Relaxed structures from a DFT study of rutile TiO2 with 2 Al for Ti and 1 O vacancy in 8 formula units; lowest arrangement found, (101) film strained 50% of the way to the lattice of MoO2

They can include metastable forms, forms that only their symmetry keeps from distorting, and reference structures, such as a clean host or a free molecule. Many lattices were held, and may come from another functional. Learned potentials proposed many of the starting structures, and made any amorphous part.

A crystal, started in the rutile structure (2 Al, 15 O and 6 Ti atoms), relaxed in PBEsol while clamped as a (101) film:
23
Lattice="4.6532 4.7924 0.0971 4.4967 -4.6017 0.0643 -4.3508 -0.1494 -5.931" pbc="T T T"
O -2.937 1.258 -5.89
Al 2.405 2.18 -4.686
O -0.689 0.794 -4.458
O 3.834 0.879 -4.483
O 1.19 3.678 -4.49
Al 2.439 -2.397 -4.378
O 1.1 -0.956 -4.413
O 1.456 -3.303 -3.058
Ti 0.474 0.257 -3.057
O 1.745 1.597 -3.066
O 3.317 -1.461 -3.009
Ti 4.598 -0.121 -2.968
O 3.744 -3.776 -1.593
Ti 2.177 -2.517 -1.615
O 0.952 -0.93 -1.619
O 5.541 -0.909 -1.464
O 3.719 0.896 -1.518
Ti 2.284 2.205 -1.243
O 5.964 1.472 -0.107
O 3.164 -1.461 0.016
Ti 4.429 -0.134 0.022
O 3.246 3.224 0.002
Ti 4.564 4.629 0.002

A crystal, started in the rutile structure (2 Al, 15 O and 6 Ti atoms), relaxed in r2SCAN+rVV10 while clamped as a (101) film:
23
Lattice="4.6319 4.7772 0.0986 4.4916 -4.6048 0.0632 -4.3245 -0.1396 -5.9423" pbc="T T T"
O -2.916 1.268 -5.904
Al 2.409 2.175 -4.692
O -0.687 0.79 -4.466
O 3.83 0.876 -4.488
O 1.202 3.672 -4.494
Al 2.443 -2.401 -4.386
O 1.107 -0.964 -4.422
O 1.462 -3.301 -3.068
Ti 0.472 0.251 -3.068
O 1.741 1.59 -3.078
O 3.316 -1.47 -3.018
Ti 4.601 -0.122 -2.98
O 3.738 -3.785 -1.594
Ti 2.18 -2.516 -1.617
O 0.947 -0.936 -1.622
O 5.538 -0.914 -1.468
O 3.711 0.891 -1.521
Ti 2.282 2.203 -1.249
O 5.943 1.461 -0.096
O 3.156 -1.47 0.012
Ti 4.423 -0.138 0.02
O 3.231 3.211 0.018
Ti 4.547 4.617 0.005

A crystal, started in the rutile structure (2 Al, 15 O and 6 Ti atoms), relaxed in LDA while clamped as a (101) film:
23
Lattice="4.5961 4.7421 0.091 4.4586 -4.5762 0.0613 -4.2816 -0.1292 -5.8846" pbc="T T T"
O -2.897 1.255 -5.844
Al 2.398 2.166 -4.654
O 3.807 0.871 -4.453
O 1.199 3.653 -4.454
O 1.11 -0.949 -4.38
O -0.672 0.793 -4.429
Al 2.432 -2.383 -4.344
O 1.447 -3.286 -3.036
O 3.298 -1.457 -2.981
Ti 4.581 -0.11 -2.956
Ti 0.475 0.252 -3.038
O 1.733 1.587 -3.046
O 3.713 -3.757 -1.585
Ti 2.177 -2.489 -1.6
O 0.946 -0.928 -1.605
O 5.497 -0.912 -1.454
O 3.683 0.885 -1.513
Ti 2.26 2.182 -1.237
O 5.89 1.438 -0.112
O 3.133 -1.463 -0.004
Ti 4.399 -0.13 0.009
O 3.208 3.187 0.008
Ti 4.516 4.588 -0.007
